Relaxed point defects in YAlCaSi (Amm2)

Each is one defect in a periodic cell, named by the atoms that it adds and removes. Nearby atoms may have rearranged, and its site needn't be the most stable one. Unless it was free, the lattice is the bulk crystal's, which may come from another functional.

One Ca vacancy (Al12Ca11Si12Y12), relaxed in PBEsol:
47
Lattice="0 0 10.9732 -7.9831 -6.4934 5.4866 15.9662 0 -21.9464" pbc="T T T"
Y 15.962 0 -20.408
Al 15.908 0 -17.269
Si 13.949 0 -15.664
Si 9.979 -4.323 -15.599
Y 11.964 -2.192 -14.996
Ca 9.979 -4.344 -12.587
Ca 9.979 0 -12.601
Ca 13.894 0 -12.621
Al 7.99 -2.176 -11.738
Al 11.968 -2.176 -11.738
Si 9.979 -2.185 -10.164
Y 8.001 -4.376 -9.496
Y 7.975 0 -9.479
Y 11.983 0 -9.479
Ca 6.061 -2.244 -7.119
Ca 9.979 -2.198 -7.099
Al 8.109 -4.565 -6.304
Al 3.985 -4.318 -6.252
Al 7.996 0 -6.27
Al 11.961 0 -6.27
Si 1.996 -4.309 -4.677
Si 6.009 -4.348 -4.717
Si 6.009 0 -4.69
Si 9.979 0 -4.683
Y 7.994 -2.192 -4.023
Y 3.973 -2.117 -4.01
Ca 1.996 -4.296 -1.612
Ca 5.914 -4.249 -1.633
Ca 6.063 0 -1.648
Al 0.126 -1.928 -0.817
Al 3.865 -1.928 -0.817
Si 5.966 -2.145 0.769
Si 1.996 -2.171 0.861
Y 0.01 -4.301 1.464
Y 3.981 -4.301 1.464
Y 3.996 0 1.539
Ca -2.069 -2.244 3.854
Ca 1.996 -2.15 3.873
Al -4.118 -4.565 4.669
Al 0.007 -4.318 4.721
Al 4.05 0 4.677
Si 1.996 0 6.211
Si -2.018 -4.348 6.256
Y 0.018 -2.117 6.964
Ca -1.922 -4.249 9.34
Si -1.974 -2.145 11.742
Y -4.01 -4.376 12.45

One Y vacancy (Al12Ca12Si12Y11), relaxed in PBEsol:
47
Lattice="0 0 10.9732 -7.9831 -6.4934 5.4866 15.9662 0 -21.9464" pbc="T T T"
Si 10.053 -4.237 -15.699
Si 13.934 0 -15.569
Y 11.971 -2.159 -14.958
Ca 9.919 -4.405 -12.655
Ca 9.96 0 -12.598
Ca 13.943 0 -12.528
Al 11.926 -2.202 -11.766
Al 7.983 -2.2 -11.743
Si 9.968 -2.174 -10.167
Y 7.983 0 -9.491
Y 11.955 0 -9.505
Y 7.983 -4.322 -9.414
Ca 5.978 -2.173 -7.11
Ca 9.988 -2.173 -7.11
Al 3.943 -4.291 -6.279
Al 7.983 0 -6.286
Al 11.99 0 -6.245
Al 7.983 -4.369 -6.147
Si 1.985 -4.319 -4.68
Si 5.913 -4.237 -4.726
Si 5.987 0 -4.705
Si 9.98 0 -4.705
Y 3.995 -2.159 -3.984
Y 7.983 -2.148 -4.008
Ca 6.047 -4.405 -1.681
Ca 2.005 -4.321 -1.624
Ca 2.023 0 -1.554
Ca 6.006 0 -1.625
Al 4.04 -2.202 -0.793
Al 0 -2.124 -0.66
Si 2.07 -2.256 0.761
Si 5.998 -2.174 0.806
Y 0 -4.346 1.479
Y 3.988 -4.335 1.502
Y 4.012 0 1.469
Ca -1.936 -2.089 3.805
Ca 1.936 -2.089 3.805
Al -3.943 -4.291 4.694
Al 0 -4.293 4.717
Al 3.976 0 4.728
Al 0 0 4.924
Si -1.985 -4.319 6.293
Si 2.032 0 6.378
Y 0 -2.171 7.046
Ca -2.005 -4.321 9.35
Si -2.07 -2.256 11.734
Y -3.988 -4.335 12.476

One Al vacancy (Al11Ca12Si12Y12), relaxed in PBEsol:
47
Lattice="0 0 10.9732 -7.9831 -6.4934 5.4866 15.9662 0 -21.9464" pbc="T T T"
Si 9.986 -4.334 -15.666
Si 13.895 0 -15.61
Y 11.959 -2.157 -14.948
Ca 9.938 -4.457 -12.565
Ca 9.955 0 -12.583
Ca 13.927 0 -12.602
Al 7.983 -2.234 -11.754
Al 11.937 -2.206 -11.742
Si 9.967 -2.191 -10.161
Y 7.983 -4.444 -9.53
Y 7.983 0 -9.52
Y 11.956 0 -9.498
Ca 5.995 -2.166 -7.122
Ca 9.971 -2.166 -7.122
Al 3.954 -4.287 -6.255
Al 7.983 -4.324 -6.295
Al 7.983 0 -6.258
Al 11.939 0 -6.233
Si 1.984 -4.302 -4.675
Si 5.98 -4.334 -4.693
Si 6.016 0 -4.683
Si 9.95 0 -4.683
Y 4.007 -2.157 -3.975
Y 7.983 -2.194 -3.983
Ca 6.029 -4.457 -1.592
Ca 1.988 -4.328 -1.636
Ca 2.039 0 -1.629
Ca 6.011 0 -1.61
Al 0 -2.17 -0.808
Al 4.029 -2.206 -0.769
Si 2.003 -2.159 0.794
Si 5.999 -2.191 0.812
Y 0 0 1.335
Y 0 -4.3 1.503
Y 3.976 -4.336 1.512
Y 4.01 0 1.475
Ca -1.954 -2.036 3.895
Ca 1.954 -2.036 3.895
Al -3.954 -4.287 4.718
Al 0 -4.26 4.706
Al 4.028 0 4.74
Si -1.984 -4.302 6.299
Si 2.072 0 6.337
Y 0 -2.049 6.93
Ca -1.988 -4.328 9.338
Si -2.003 -2.159 11.767
Y -3.976 -4.336 12.485

One Si vacancy (Al12Ca12Si11Y12), relaxed in PBEsol:
47
Lattice="0 0 10.9732 -7.9831 -6.4934 5.4866 15.9662 0 -21.9464" pbc="T T T"
Si 9.979 -4.331 -15.68
Si 13.997 0 -15.645
Y 11.978 -2.163 -14.984
Ca 9.979 -4.261 -12.64
Ca 9.979 0 -12.62
Ca 13.993 0 -12.613
Al 7.975 -2.124 -11.755
Al 11.983 -2.124 -11.755
Si 9.979 -2.168 -10.166
Y 7.897 -4.229 -9.472
Y 7.978 0 -9.465
Y 11.98 0 -9.465
Ca 9.979 -2.157 -7.12
Ca 5.935 -2.133 -7.093
Al 3.999 -4.37 -6.269
Al 7.986 -4.329 -6.287
Al 7.966 0 -6.261
Al 11.991 0 -6.261
Si 6.007 -4.359 -4.685
Si 1.996 -4.325 -4.68
Si 5.961 0 -4.672
Si 9.979 0 -4.701
Y 4.078 -2.264 -3.985
Y 7.98 -2.163 -4.011
Ca 1.996 0 -1.697
Ca 6.04 -4.361 -1.606
Ca 1.996 -4.337 -1.633
Ca 5.965 0 -1.64
Al 0.003 -2.165 -0.8
Al 3.988 -2.165 -0.8
Si 1.996 -2.163 0.78
Si 5.967 -2.134 0.801
Y -0.003 -4.33 1.475
Y 3.994 -4.33 1.475
Y 0.029 0 1.491
Y 3.963 0 1.491
Ca 1.996 -2.233 3.82
Ca -1.943 -2.133 3.88
Al -0.008 -4.37 4.704
Al -3.995 -4.329 4.686
Al 0.138 0 4.833
Al 3.854 0 4.833
Si -2.016 -4.359 6.288
Y -0.086 -2.264 6.988
Ca -2.048 -4.361 9.367
Si -1.976 -2.134 11.775
Y -3.906 -4.229 12.475
